Relaxed structures: amorphous Ta52Bi30Nb18 oxide

A learned potential made each cell by melting and quenching, and DFT then relaxed it at 0 K.

A cell of the glass, with its volume free (Bi10Nb6O70Ta16), relaxed in r2SCAN+rVV10:
102
Lattice="11.4297 0 0 0 11.4297 0 0 0 11.4297" pbc="T T T"
O 6.237 7.92 0.339
Bi 10.731 2.125 0.468
O 11.018 4.691 0.508
O 8.745 6.874 0.65
O 10.154 11.261 0.558
O 6.656 4.684 0.833
O 7.952 9.601 0.927
O 3.953 5.209 1.04
O 3.219 10.282 1.123
Nb 5.682 6.345 1.21
Ta 10.503 6.704 1.218
Ta 3.071 0.832 1.405
O 1.078 1.63 1.523
O 1.198 7.038 1.479
Bi 5.317 9.875 1.523
Bi 6.585 2.201 1.705
O 10.454 8.53 1.86
Bi 1.126 9.341 1.945
O 4.974 0.584 1.977
O 4.209 7.432 2.095
Ta 9.09 10.546 2.051
O 8.053 0.638 2.19
O 3.498 2.557 2.165
Nb 2.644 6.288 2.533
O 1.979 4.595 2.821
O 10.108 5.698 2.822
O 6.53 6.369 2.883
O 2.179 0.149 3.062
O 10.694 2.577 3.135
O 10.877 11.103 3.059
O 8.096 3.282 3.244
Ta 0.582 1.135 3.509
O 5.443 3.197 3.689
Ta 3.459 3.571 3.808
Nb 9.86 4.172 3.846
O 8.552 9.763 3.751
O 3.927 5.448 3.964
O 2.053 7.422 4.002
O 1.862 2.536 4.368
Bi 5.554 6.943 4.737
Nb 6.954 3.605 4.843
O 11.133 4.478 5.174
O 8.622 4.57 5.274
O 3.827 8.932 5.298
O 0.529 0.933 5.44
Ta 8.165 9.607 5.548
O 6.224 10.465 5.477
O 7.346 7.9 5.622
O 3.408 0.604 5.691
O 6.11 5.074 5.742
O 3.621 3.265 5.784
Ta 2.094 8.016 5.846
O 1.22 9.572 5.946
Nb 4.48 10.541 6.01
O 6.938 2.296 6.08
Ta 2.092 1.915 6.344
O 9.727 8.971 6.32
O 0.74 6.753 6.35
O 8.555 11.34 6.412
Bi 10.989 10.738 6.939
Ta 0.197 5.051 6.991
O 1.258 3.531 7.068
Bi 7.858 6.101 7.431
O 3.034 7.604 7.526
O 5.843 7.004 7.629
Bi 4.939 3.371 7.702
O 4.371 10.432 7.812
O 1.134 1.019 7.884
Bi 8.2 1.364 7.904
O 10.012 4.858 7.928
O 3.197 2.091 8.169
O 6.378 0.554 8.52
O 7.019 4.345 8.459
O 3.86 5.073 8.494
O 0.346 9.749 8.737
O 0.795 5.603 8.813
Ta 4.438 7.049 8.804
O 9.658 0.033 9.02
O 7.218 9.419 9.384
Ta 5.671 10.398 9.366
O 8.049 6.872 9.467
Ta 1.778 1.923 9.569
O 4.593 8.735 9.629
Bi 1.26 7.804 9.703
O 11.424 3.053 9.809
Ta 10.796 4.876 10.017
O 5.085 3.408 10.184
Ta 10.812 10.544 10.214
O 8.957 4.525 10.317
O 5.5 5.936 10.346
O 3.035 6.597 10.323
O 2.288 3.631 10.382
Nb 7.077 4.166 10.412
O 9.651 9.036 10.439
O 0.481 0.755 10.463
Ta 3.763 4.748 10.56
O 11.01 6.777 10.688
Ta 8.016 8.194 10.764
O 2.945 1.157 10.919
O 7.433 2.44 10.923
O 5.558 10.919 11.119
O 0.828 9.441 11.268

A cell of the glass, with its volume free (Bi9Nb6O71Ta17), relaxed in r2SCAN+rVV10:
103
Lattice="11.519 0 0 0 11.519 0 0 0 11.519" pbc="T T T"
O 9.98 4.843 0.003
Bi 5.549 3.305 0.311
O 1.596 8.993 0.407
O 7.694 1.853 0.814
Ta 8.988 3.271 0.771
Bi 1.014 4.65 0.95
Ta 5.662 7.11 1.01
Nb 0.006 10.122 0.972
O 9.066 6.916 1.27
O 5.858 5.263 1.491
O 1.749 6.585 1.51
O 6.538 8.845 1.466
Bi 7.975 11.408 1.453
O 3.734 0.538 1.658
O 10.39 2.563 1.808
O 10.186 11.304 1.826
O 2.78 3.891 1.89
O 4.137 8.123 2.034
Nb 2.33 8.214 2.034
O 8.13 4.193 2.151
O 10.851 8.771 2.61
O 0.931 1.168 2.666
O 1.417 10.148 2.668
O 6.255 6.962 3.038
Ta 9.666 7.152 2.959
Ta 2.712 0.409 3.079
O 11.255 6.006 3.098
Ta 10.668 1.201 3.205
O 8.599 0.984 3.32
O 6.51 10.857 3.327
Ta 6.908 5.035 3.41
O 5.058 3.928 3.532
Ta 6.608 8.911 3.458
Ta 3.188 3.884 3.726
O 8.406 8.618 3.692
O 1.635 7.98 3.859
O 2.918 5.836 4.046
O 8.509 5.992 3.985
O 3.017 2.003 4.104
Ta 0.243 9.431 4.31
O 3.413 10.617 4.263
O 10.963 11.127 4.364
O 7.305 3.387 4.471
O 1.233 4.17 4.516
O 10.555 2.458 4.634
Ta 1.007 6.142 4.622
Nb 7.339 0.698 4.761
O 10.839 7.76 4.963
O 5.43 8.582 4.958
O 5.703 1.518 5.117
O 6.07 5.424 5.267
O 7.216 10.472 5.678
Ta 5.826 3.449 5.755
O 3.848 4.012 5.857
O 11.138 5.421 5.942
Bi 4.385 6.713 5.938
Ta 11.287 3.512 5.991
O 1.033 9.534 6.028
Bi 4.605 10.474 5.98
O 8.357 1.06 6.234
O 1.849 6.854 6.26
O 1.303 2.704 6.746
O 9.569 9.521 6.69
Bi 9.779 7.355 6.899
O 3.592 8.819 6.988
O 2.831 0.203 7.105
O 6.947 3.816 7.148
O 10.093 3.255 7.34
Nb 8.303 10.716 7.339
O 4.837 2.377 7.365
Ta 1.787 8.434 7.423
Nb 2.966 3.143 7.51
O 6.371 0.108 7.989
O 11.517 7.63 8.053
O 4.744 6.356 8.198
O 2.668 4.714 8.302
O 9.492 0.339 8.399
Bi 8.313 3.033 8.532
O 7.79 9.496 8.662
Nb 2.164 0.05 8.775
Ta 5.049 1.072 8.847
O 1.39 9.85 8.784
O 8.686 5.106 8.924
O 0.551 1.053 8.956
O 3.099 2.026 9.057
O 2.399 7.46 9.095
Ta 3.68 5.93 9.647
O 3.895 11.243 9.622
O 9.395 7.367 9.845
Ta 10.453 0.712 9.992
O 6 1.933 10.122
Bi 0.588 7.415 10.275
O 4.514 4.407 10.37
O 9.858 2.363 10.563
O 1.734 5.489 10.63
Ta 8.568 5.824 10.644
Bi 8.297 9.037 10.681
O 9.079 11.183 10.865
O 7.5 4.123 11.06
O 6.983 6.905 11.09
O 4.311 6.986 11.186
O 0.301 11.47 11.229
O 10.489 9.046 11.491

A cell of the glass, with its volume free (Bi10Nb5O70Ta17), relaxed in r2SCAN+rVV10:
102
Lattice="11.6347 0 0 0 11.6347 0 0 0 11.6347" pbc="T T T"
Ta 10.688 7.075 0.137
O 2.062 9.052 0.085
O 5.947 6.547 0.527
O 8.848 6.921 0.642
O 7.359 9.269 0.642
O 3.19 6.639 0.69
O 1.818 0.252 0.947
O 10.32 8.925 0.928
O 4.658 9.05 0.894
Ta 2.986 10.502 0.9
O 6.435 0.079 1.116
O 10.774 2.94 1.16
O 1.909 4.343 1.357
O 8.615 1.816 1.647
O 0.379 6.988 1.615
Bi 7.402 5.465 1.784
Ta 4.641 7.358 1.837
Ta 8.706 8.687 1.837
O 10.908 0.371 2.256
Ta 1.811 5.974 2.269
Ta 7.468 0.59 2.542
O 8.51 10.581 2.516
O 3.525 10.757 2.784
Ta 10.353 2.176 2.869
O 5.57 6.061 2.947
O 7.941 7.305 2.935
O 3.136 7.103 3.067
Bi 2.005 0.96 3.275
O 5.266 8.622 3.326
O 9.961 8.922 3.518
O 6.833 2.201 3.554
O 0.74 10.471 3.629
Nb 10.359 10.77 3.572
O 1.071 5.352 3.847
O 0.298 2.38 3.863
O 9.392 3.46 3.899
O 6.014 11.533 3.871
O 9.162 0.719 4.055
O 3.857 2.333 4.072
Ta 4.692 10.061 4.4
O 7.342 4.962 4.461
Bi 10.847 6.672 4.509
Ta 5.397 1.665 4.757
Bi 6.404 6.891 4.796
Ta 8.047 3.489 5.327
O 0.418 8.26 5.326
O 2.974 9.69 5.281
O 1.884 0.394 5.425
Ta 1.073 9.992 5.479
O 10.822 10.961 5.509
O 4.683 5.819 5.609
O 5.693 9.331 5.748
O 4.525 0.213 5.771
Bi 1.26 3.859 5.839
O 9.184 7.173 5.919
O 6.319 2.722 6.029
O 11.629 5.566 6.202
O 9.28 2.064 6.309
O 8.489 10.025 6.285
Ta 9.312 0.212 6.65
O 8.768 4.516 6.669
Ta 3.02 0.031 7.058
Nb 9.182 8.517 7.147
O 2.518 6.938 7.165
Ta 4.131 6.082 7.334
O 11.599 3.146 7.406
O 2.942 4.325 7.417
O 1.357 10.605 7.395
O 7.523 0.435 7.516
O 5.552 7.399 7.712
O 10.98 8.789 7.729
O 3.063 1.677 7.891
Bi 6.024 9.643 7.948
Nb 9.943 3.709 8.106
Bi 0.505 6.699 8.124
O 4.038 10.524 8.092
O 10.217 11.575 8.161
O 5.163 4.775 8.518
O 8.069 8.142 8.514
O 8.189 2.891 8.677
Ta 3.985 3.254 8.748
O 10.252 5.362 8.711
Ta 7.205 1.367 9.143
O 5.487 2.097 9.197
O 1.81 8.487 9.192
Bi 0.223 9.916 9.358
O 4.082 6.798 9.705
Bi 6.296 6.72 9.803
O 6.628 11.215 9.903
O 10.432 2.939 9.97
O 5.776 8.804 10.093
O 11.039 7.931 10.165
O 3.117 3.514 10.275
O 1.473 5.978 10.272
Nb 2.606 7.428 10.583
O 8.309 1.298 10.74
Bi 0.922 3.877 11.156
O 4.213 11.173 11.285
Nb 9.244 2.783 11.441
Ta 5.954 10.252 11.383
O 8.075 4.124 11.485
O 10.891 5.246 11.534

A cell of the glass, with its volume free (Bi9Nb6O71Ta17), relaxed in r2SCAN+rVV10:
103
Lattice="11.6468 0 0 0 11.6468 0 0 0 11.6468" pbc="T T T"
Ta 9.158 3.815 0.167
O 0.09 7.763 0.173
O 11.467 1.058 0.418
O 10.719 5.139 0.433
O 8.865 7.634 0.471
Ta 0.663 5.932 0.906
O 7.876 4.977 1.107
O 6.01 6.768 1.133
Nb 10.451 8.86 1.072
O 1.688 4.244 1.255
O 8.199 0.251 1.547
O 2.297 11.544 1.65
O 9.644 2.874 1.667
O 4.301 4.499 1.713
O 11.588 10.204 1.834
Ta 0.386 0.378 2.042
Nb 2.79 3.445 2.636
Ta 5.548 5.695 2.605
O 0.421 6.466 2.612
O 4.122 1.964 2.723
Nb 8.76 1.457 2.757
O 1.556 2.018 2.798
O 9.91 8.303 2.782
O 7.362 2.696 3.017
O 10.625 1.032 3.145
Ta 3.082 0.394 3.281
O 4.317 6.665 3.573
Bi 10.042 6.4 3.665
O 4.158 10.573 3.67
O 7.08 6.159 3.788
O 1.326 11.338 4.044
O 2.47 4.519 4.083
O 5.156 4.297 4.176
O 8.233 0.518 4.421
Bi 5.966 2.37 4.568
O 10.49 10.609 4.74
O 6.226 8.804 4.936
O 3.198 1.36 5.038
O 11.466 6.497 5.217
Ta 3.793 5.452 5.257
O 8.907 7.542 5.309
Bi 4.133 9.29 5.335
Ta 6.963 7.208 5.381
O 1.437 8.708 5.373
Ta 0.575 10.372 5.575
O 7.47 3.526 5.758
Ta 9.344 11.619 5.868
O 2.592 6.628 6.044
O 5.369 6.332 6.1
O 9.801 1.791 6.327
O 4.865 10.986 6.357
O 3.637 4.14 6.598
Nb 0.745 7.206 6.625
O 2.137 11.013 6.582
O 11.188 8.94 6.845
O 8.787 10.049 6.82
Ta 3.197 0.933 6.864
O 5.049 1.734 6.98
O 11.202 11.409 6.998
O 7.651 0.782 7.085
Nb 8.433 2.868 7.143
O 7.469 7.371 7.343
Ta 9.23 8.152 7.262
O 0.886 5.087 7.389
O 1.979 2.187 7.582
O 10.433 6.732 7.59
Ta 5.966 0.218 7.729
O 9.578 4.176 7.714
Ta 2.276 4.081 8.028
O 1.334 7.569 8.457
O 6.202 10.033 8.539
O 3.869 0.189 8.595
O 7.136 3.089 8.573
Bi 5.427 6.226 8.724
Nb 10.799 10.35 8.651
O 3.405 5.328 8.997
O 9.594 8.885 9.021
Bi 10.678 5.192 9.193
O 9.987 0.2 9.354
O 6.151 0.857 9.549
O 4.251 2.731 9.498
O 4.249 7.967 9.519
O 0.702 10.241 9.549
O 1.438 3.743 9.778
Bi 0.292 1.649 10.066
Ta 5.647 9.314 10.143
Ta 6.139 2.893 10.177
O 6.624 7.505 10.168
Bi 2.098 8.333 10.226
O 10.311 3.162 10.344
O 8.671 5.39 10.338
Ta 4.039 0.797 10.465
O 5.796 4.791 10.493
O 4.286 10.498 10.817
O 2.367 1.319 10.935
Bi 3.296 4.373 11.032
Bi 8.256 11.535 11.075
O 7.734 2.645 11.25
O 2.188 6.341 11.343
O 6.916 9.879 11.361
O 5.173 1.821 11.614
Ta 7.592 6.5 11.558
O 9.761 10.112 11.568

A cell of the glass, with its volume free (Bi10Nb6O70Ta16), relaxed in r2SCAN+rVV10:
102
Lattice="11.4785 0 0 0 11.4785 0 0 0 11.4785" pbc="T T T"
O 8.59 8.267 0.138
Bi 9.389 10.228 0.113
O 2.492 9.673 0.206
O 7.692 1.099 0.374
O 10.114 3.593 0.484
Nb 5.809 0.494 0.623
O 1.304 2.449 0.61
O 6.326 10.066 0.591
O 3.952 0.531 0.77
O 0.346 7.468 0.911
O 3.179 6.794 1.293
O 10.026 1.339 1.505
O 0.452 4.763 1.679
O 5.835 2.115 1.852
O 6.513 7.67 1.924
O 10.545 9.762 1.945
Ta 11.377 2.678 1.982
Bi 2.696 10.833 2.041
O 5.056 5.054 2.124
Bi 7.045 5.506 2.112
Bi 4.014 3.208 2.249
Nb 11.416 8.241 2.507
O 4.179 9.16 2.576
Ta 6.333 9.475 2.659
O 8.073 10.1 2.681
O 5.682 11.339 2.722
O 0.584 1.005 2.851
Nb 3.223 7.456 2.955
O 10.213 3.702 3.177
O 10.597 6.694 3.213
O 1.69 8.719 3.204
O 1.215 3.307 3.585
Ta 0.293 5.138 3.598
O 3.094 1.156 3.665
O 1.865 6.169 3.703
Bi 9.636 11.329 3.658
Nb 6.124 1.384 3.932
O 7.964 1.568 3.944
O 5.225 2.944 4.192
O 6.974 5.817 4.333
O 4.42 7 4.379
O 10.835 9.266 4.415
O 6.19 9.146 4.488
Nb 1.477 1.457 4.564
O 10.956 1.601 5.176
Bi 9.453 3.119 5.246
O 10.989 4.969 5.346
O 5.784 0.226 5.42
O 1.531 11.057 5.35
O 8.738 10.652 5.531
Ta 5.702 6.223 5.562
Nb 0.569 9.439 5.737
O 2.31 2.454 6.022
O 4.5 4.838 6.1
Ta 5.759 9.944 6.184
O 1.023 7.727 6.261
O 6.121 7.821 6.643
O 4.015 9.857 6.572
O 7.488 2.963 6.779
Ta 3.248 3.784 7
O 1.836 4.986 6.987
O 8.916 8.287 7.027
O 6.88 5.538 7.098
Bi 0.021 5.985 7.236
O 10.988 9.953 7.204
Ta 8.858 10.422 7.357
O 9.949 3.491 7.511
O 6.97 10.287 7.642
O 4.434 2.249 7.685
O 9.282 0.733 7.787
Bi 2.855 0.133 7.886
O 0.605 1.047 7.899
Ta 7.703 7.202 7.86
Ta 7.884 3.999 8.181
Ta 10.647 1.929 8.496
O 8.811 5.789 8.535
O 1.727 9.842 8.824
O 3.305 4.088 8.937
O 6.222 3.86 9.222
Ta 11.373 9.25 9.188
O 9.473 9.816 9.194
O 11.362 7.425 9.273
O 4.202 10.553 9.267
O 7.015 8 9.374
Ta 4.791 2.665 9.536
O 0.353 3.26 9.499
O 2.785 7.422 9.545
O 2.834 1.622 9.648
O 8.647 2.936 9.674
Ta 3.298 9.171 10.125
O 10.391 1.045 10.269
O 5.651 1.196 10.305
Ta 1.962 3.111 10.462
Bi 3.809 6.012 10.781
O 1.797 5.066 10.872
O 4.839 8.221 10.934
O 11.382 9.799 10.931
O 3.95 3.378 11.213
Ta 9.208 2.074 11.305
Bi 11.266 5.707 11.283
Ta 6.745 7.913 11.29
O 6.701 6.082 11.382

A cell of the glass, with its volume free (Bi9Nb5O66Ta16), relaxed in r2SCAN+rVV10:
96
Lattice="11.2354 0 0 0 11.2354 0 0 0 11.2354" pbc="T T T"
O 11.123 0.13 0.572
O 8.113 0.813 0.571
Nb 8.977 5.778 0.65
Bi 5.929 6.961 0.599
O 2.999 9.666 0.595
Ta 2.886 5.418 0.8
O 1.038 7.855 0.834
O 3.772 3.814 1.067
O 8.311 7.517 1.155
O 9.927 4.177 1.254
O 5.572 8.958 1.374
O 1.696 1.617 1.677
O 7.433 4.884 1.713
O 3.482 6.97 1.683
Bi 3.82 1.865 1.873
O 1.393 4.818 1.976
Ta 2.412 8.779 2.137
O 10.246 6.366 2.174
Nb 7.963 0.536 2.326
Bi 9.784 8.501 2.523
O 6.069 0.233 2.631
Nb 0.409 0.752 2.692
O 1.223 10.183 2.681
O 7.895 9.789 2.81
O 9.8 0.242 2.901
Ta 11.014 4.592 2.883
O 5.462 3.202 3.042
Ta 5.958 9.516 3.072
O 8.024 2.28 3.181
O 11.003 2.765 3.156
Nb 7.245 4.059 3.307
O 1.502 7.552 3.433
O 3.847 9.232 3.378
O 3.051 2.697 3.748
O 8.988 4.764 3.961
O 6.354 7.86 4.013
O 5.968 5.389 4.084
O 3.125 5.339 4.196
O 0.871 0.943 4.536
Ta 4.438 4.044 4.478
O 9.419 7.746 4.473
O 0.213 5.539 4.65
O 3.195 0.066 4.922
O 5.535 10.225 4.942
Ta 2.197 6.844 5.035
Ta 2.363 1.748 5.422
O 6.899 3.212 5.362
Ta 9.488 6.142 5.388
O 4.09 7.433 5.382
Nb 3.606 9.615 5.523
Bi 8.858 2.2 5.615
Ta 5.99 6.846 5.618
O 7.899 0.172 5.782
O 4.248 2.625 5.812
O 1.994 8.671 5.78
O 1.33 3.285 5.959
O 7.712 6.052 6.092
O 5.041 4.882 6.235
O 9.834 4.151 6.337
O 6.747 8.573 6.453
Ta 6.441 10.666 6.603
O 1.911 5.941 6.707
Ta 0.4 4.697 6.821
O 10.529 6.449 6.917
Ta 5.881 3.009 7.081
O 2.379 1.139 7.235
O 4.388 9.876 7.186
O 5.717 1.085 7.259
O 7.825 2.566 7.562
O 5.556 6.92 7.683
O 4.19 3 8.368
O 7.128 10.171 8.379
O 6.23 4.339 8.485
Bi 4.164 5.397 8.508
Ta 6.833 8.256 8.46
O 0.368 4.192 8.564
Bi 8.382 5.011 8.65
O 8.373 7.396 8.672
Ta 3.094 1.54 8.968
O 10.039 0.578 9.136
O 2.038 7.813 9.368
O 1.778 10.955 9.426
Bi 8.122 1.444 9.574
Bi 3.625 9.569 9.802
O 4.29 0.484 9.926
O 9.157 3.262 9.925
O 1.996 2.437 10.099
O 5.812 8.193 10.068
O 10.785 8.957 10.05
Ta 0.027 10.783 10.105
O 10.283 6.013 10.427
Ta 0.597 7.33 10.377
Bi 0.121 3.579 10.609
O 1.56 5.473 10.647
O 7.577 5.665 10.564
O 4.269 5.848 10.641
